Relaxed structures: Pm-3m TbZn(110) on Fd-3m TiW(110) [bcc (110)]

3 cells of TbZn(110) on 2 of TiW(110), with [1-11] along [001]; the film is strained by +3.2% and +3.2% in the plane and −2.3% along its normal. The learned potential PET-MAD placed the film on the substrate, for up to three pairs of terminations. DFT then relaxed up to 6 Å on each side of the interface, with the rest of the substrate held and the rest of the film rigid, and the same atoms of each slab alone.

The interface (15 Tb, 24 Ti, 24 W and 15 Zn atoms), relaxed in r2SCAN+rVV10:
78
Lattice="0 6.3411 0 -8.9677 0 0 0 0 38.4" pbc="T T F"
Ti -6.725 3.147 7.475
Ti -2.241 3.147 7.475
Ti -4.483 4.777 7.478
Ti 0.001 4.777 7.478
W -6.725 0.003 7.656
W -2.241 0.003 7.656
W -4.484 1.574 7.661
W 0 1.574 7.661
W -4.485 3.178 9.719
W -0.001 3.178 9.719
W -6.726 4.745 9.719
W -2.242 4.745 9.719
Ti -6.726 1.586 9.759
Ti -2.243 1.586 9.759
Ti -4.485 6.337 9.76
Ti -0.001 6.337 9.76
W -6.726 0 11.98
W -2.242 0 11.98
W -4.484 1.585 11.98
W 0 1.585 11.98
Ti -6.726 3.171 11.98
Ti -2.242 3.171 11.98
Ti -4.484 4.756 11.98
Ti 0 4.756 11.98
Ti -8.956 0.002 14.204
Ti -4.486 0.001 14.222
Ti -6.723 1.576 14.225
Ti -2.242 1.578 14.222
W -8.962 3.167 14.21
W -4.483 3.161 14.209
W -6.716 4.753 14.214
W -2.24 4.764 14.21
W -0.001 1.583 16.448
Ti -6.713 3.153 16.427
Ti -2.24 3.158 16.416
Ti -0.002 4.774 16.421
W -2.239 6.338 16.438
W -4.482 1.551 16.457
Ti -4.466 4.742 16.46
W -6.713 6.329 16.464
Ti -2.169 1.598 18.605
W -4.491 3.138 18.616
W -8.946 3.271 18.599
W -6.745 4.699 18.613
W -2.255 4.697 18.591
Ti -6.711 1.631 18.66
Ti -8.936 6.334 18.697
Ti -4.536 6.256 18.797
Zn -0.298 1.783 20.853
Zn -3.791 4.521 20.932
Zn -6.671 6.323 20.929
Tb -3.462 1.405 21.273
Tb -6.559 3.21 21.265
Tb -0.72 5.019 21.26
Tb -8.071 1.053 23.584
Tb -5.045 5.384 23.579
Zn -2.073 0.017 23.688
Zn -5.086 2.189 23.746
Zn -8.002 4.295 23.732
Tb -2.078 3.201 23.758
Zn -6.573 0.025 26.098
Tb -3.584 1.081 26.098
Zn -0.594 2.138 26.098
Tb -6.573 3.195 26.098
Zn -3.584 4.252 26.098
Tb -0.594 5.309 26.098
Tb -8.066 1.08 28.537
Tb -2.087 3.193 28.537
Tb -5.076 5.307 28.537
Zn -2.087 0.025 28.573
Zn -5.077 2.139 28.573
Zn -8.066 4.253 28.573
Zn -6.574 0.024 30.938
Tb -3.585 1.083 30.943
Zn -0.595 2.138 30.938
Tb -6.574 3.197 30.943
Zn -3.584 4.252 30.938
Tb -0.595 5.311 30.943

The strained slab of Pm-3m TbZn(110) alone (15 Tb and 15 Zn atoms), relaxed in r2SCAN+rVV10:
30
Lattice="0 6.3411 0 -8.9677 0 0 0 0 23.04" pbc="T T F"
Tb -3.554 1.051 6.727
Zn -0.565 2.109 6.735
Tb -6.543 3.166 6.727
Zn -3.554 4.222 6.735
Tb -0.565 5.279 6.727
Zn -6.543 6.336 6.734
Tb -8.038 1.049 9.101
Zn -5.049 2.108 9.058
Tb -2.06 3.163 9.101
Zn -8.038 4.221 9.059
Tb -5.049 5.277 9.101
Zn -2.059 6.335 9.059
Tb -3.556 1.048 11.523
Zn -0.567 2.105 11.523
Tb -6.546 3.162 11.523
Zn -3.556 4.219 11.523
Tb -0.567 5.276 11.523
Zn -6.546 6.333 11.523
Tb -8.038 1.047 13.963
Zn -5.05 2.106 13.998
Tb -2.06 3.16 13.963
Zn -8.039 4.22 13.998
Tb -5.049 5.274 13.963
Zn -2.06 6.333 13.998
Tb -3.557 1.05 16.369
Zn -0.568 2.105 16.364
Tb -6.547 3.164 16.369
Zn -3.557 4.219 16.364
Tb -0.568 5.278 16.369
Zn -6.546 6.332 16.364
